Relaxed structures from a DFT study of these cases:
- an inhibitor layer of trimethoxy(propyl)silane (bound by Si(nPr)(OMe)3 → SiC5H13O2* + CH3O*) on bare TiN(100)
- a full inhibitor layer of trimethoxy(propyl)silane (bound by Si(nPr)(OMe)3 → SiC5H13O2* + CH3O*) on bare TiN(100)

They can include metastable forms and reference structures, such as a clean host or a free molecule. Learned potentials proposed many of the starting structures, and made any amorphous part.

A slab (C12H32N80O6Si2Ti80), relaxed in r2SCAN+rVV10 with the first 80 atoms held:
212
Lattice="13.3585 0 0 0 13.3585 0 0 0 25" pbc="T T F"
N 0 0 6
N 6.679 0 6
Ti 4.676 0.668 6
Ti 11.355 0.668 6
N 2.672 1.336 6
N 9.351 1.336 6
Ti 0.668 2.004 6
Ti 7.347 2.004 6
N 5.343 2.672 6
N 12.023 2.672 6
Ti 3.34 3.34 6
Ti 10.019 3.34 6
N 1.336 4.008 6
N 8.015 4.008 6
Ti 6.011 4.676 6
Ti 12.691 4.676 6
N 4.008 5.343 6
N 10.687 5.343 6
Ti 2.004 6.011 6
Ti 8.683 6.011 6
N 0 6.679 6
N 6.679 6.679 6
Ti 4.676 7.347 6
Ti 11.355 7.347 6
N 2.672 8.015 6
N 9.351 8.015 6
Ti 0.668 8.683 6
Ti 7.347 8.683 6
N 5.343 9.351 6
N 12.023 9.351 6
Ti 3.34 10.019 6
Ti 10.019 10.019 6
N 1.336 10.687 6
N 8.015 10.687 6
Ti 6.011 11.355 6
Ti 12.691 11.355 6
N 4.008 12.023 6
N 10.687 12.023 6
Ti 2.004 12.691 6
Ti 8.683 12.691 6
Ti 0 0 8.112
Ti 6.679 0 8.112
N 4.676 0.668 8.112
N 11.355 0.668 8.112
Ti 2.672 1.336 8.112
Ti 9.351 1.336 8.112
N 0.668 2.004 8.112
N 7.347 2.004 8.112
Ti 5.343 2.672 8.112
Ti 12.023 2.672 8.112
N 3.34 3.34 8.112
N 10.019 3.34 8.112
Ti 1.336 4.008 8.112
Ti 8.015 4.008 8.112
N 6.011 4.676 8.112
N 12.691 4.676 8.112
Ti 4.008 5.343 8.112
Ti 10.687 5.343 8.112
N 2.004 6.011 8.112
N 8.683 6.011 8.112
Ti 0 6.679 8.112
Ti 6.679 6.679 8.112
N 4.676 7.347 8.112
N 11.355 7.347 8.112
Ti 2.672 8.015 8.112
Ti 9.351 8.015 8.112
N 0.668 8.683 8.112
N 7.347 8.683 8.112
Ti 5.343 9.351 8.112
Ti 12.023 9.351 8.112
N 3.34 10.019 8.112
N 10.019 10.019 8.112
Ti 1.336 10.687 8.112
Ti 8.015 10.687 8.112
N 6.011 11.355 8.112
N 12.691 11.355 8.112
Ti 4.008 12.023 8.112
Ti 10.687 12.023 8.112
N 2.004 12.691 8.112
N 8.683 12.691 8.112
N 0 -0.001 10.234
N 6.687 0.004 10.245
Ti 11.344 0.639 10.207
Ti 4.688 0.679 10.238
N 2.669 1.34 10.238
N 9.345 1.337 10.236
Ti 0.664 2.004 10.203
Ti 7.335 1.997 10.189
N 5.345 2.671 10.243
N 12.027 2.668 10.236
Ti 10.021 3.334 10.23
Ti 3.36 3.357 10.223
N 1.338 4.006 10.234
N 8.004 3.999 10.242
Ti 5.979 4.668 10.221
Ti 12.693 4.703 10.223
N 10.69 5.35 10.239
Ti 2.015 6.01 10.215
Ti 8.685 6.007 10.232
N 0.006 6.681 10.235
N 6.676 6.676 10.232
Ti 4.669 7.319 10.2
Ti 11.361 7.354 10.184
N 2.672 8.018 10.234
N 9.358 8.021 10.242
Ti 0.645 8.674 10.239
Ti 7.35 8.683 10.212
N 5.345 9.347 10.235
N 12.021 9.35 10.246
Ti 3.345 10.014 10.205
Ti 10.046 10.038 10.221
N 1.332 10.684 10.238
N 8.018 10.686 10.235
Ti 6.012 11.378 10.232
Ti 12.666 11.351 10.223
N 4.005 12.024 10.233
Ti 2.003 12.687 10.207
Ti 8.695 12.692 10.224
N 4.003 5.344 10.264
N 10.684 12.023 10.265
Ti 2.646 1.306 12.22
Ti 9.45 1.322 12.227
Ti 12.048 2.686 12.22
Ti 1.351 3.982 12.22
Ti 8.043 4.094 12.223
Ti 10.662 5.257 12.224
Ti 6.658 6.672 12.218
Ti 2.687 8.036 12.22
Ti 9.25 8.021 12.23
Ti 5.359 9.368 12.223
Ti 1.366 10.687 12.219
Ti 8.037 10.681 12.219
Ti 3.984 12.016 12.219
Ti 13.341 13.347 12.225
Ti 5.212 2.735 12.285
N 6.018 4.683 12.34
Ti 0.124 6.633 12.271
N 4.68 7.37 12.334
Ti 12.047 9.482 12.29
N 10.008 10.007 12.338
N 8.679 12.694 12.338
Ti 6.641 13.225 12.285
N 4.661 0.661 12.373
N 11.367 0.683 12.36
N 0.667 1.997 12.383
N 3.314 3.329 12.377
N 10.024 3.334 12.403
N 12.696 4.668 12.381
N 2.007 6.018 12.368
N 8.675 6.012 12.405
N 0.677 8.695 12.361
N 7.34 8.681 12.396
N 3.341 10.017 12.387
N 6.004 11.337 12.41
N 12.71 11.365 12.372
N 2.002 12.689 12.387
Ti 3.984 5.388 12.513
Ti 10.662 12.027 12.53
N 7.384 2.025 12.694
N 11.307 7.314 12.709
Si 7.022 1.859 14.338
Si 11.713 7.45 14.348
O 4.063 5.469 14.414
O 10.611 11.975 14.416
O 6.784 0.214 14.521
O 5.559 2.631 14.504
O 13.242 6.791 14.51
O 11.908 9.096 14.523
H 9.733 1.118 14.63
H 8.741 7.484 14.785
H 9.263 10.464 14.83
H 5.469 6.91 14.887
H 10.962 3.228 15.129
H 5.999 5.222 15.093
H 8.52 3.518 15.199
H 13.186 4.818 15.167
H 1.417 5.634 15.197
C 5.132 5.897 15.184
C 9.608 11.443 15.211
H 4.955 12.926 15.244
H 8.735 12.111 15.255
H 3.95 1.672 15.386
H 3.957 3.459 15.442
H 10.433 5.678 15.42
C 0.347 5.756 15.38
H 0.405 9.5 15.351
H 12.547 10.824 15.38
C 8.279 2.501 15.544
C 4.569 2.562 15.529
C 12.71 9.754 15.503
H 6.338 11.842 15.509
C 6.017 12.884 15.501
C 9.562 1.653 15.578
C 10.589 6.743 15.649
C 9.233 7.447 15.769
H 11.699 1.819 15.91
C 10.813 2.458 15.894
H 9.388 8.487 16.07
H 4.857 5.949 16.248
H 9.963 11.283 16.241
H 9.44 0.84 16.3
H 8.103 5.722 16.43
H 0.183 6.04 16.422
H 5.044 2.523 16.513
H 12.403 9.447 16.508
H 6.173 13.32 16.492
H 7.869 2.629 16.553
H 11.099 6.757 16.621
C 8.295 6.751 16.746
H 7.333 7.263 16.813
H 10.729 2.96 16.862
H 8.733 6.715 17.747
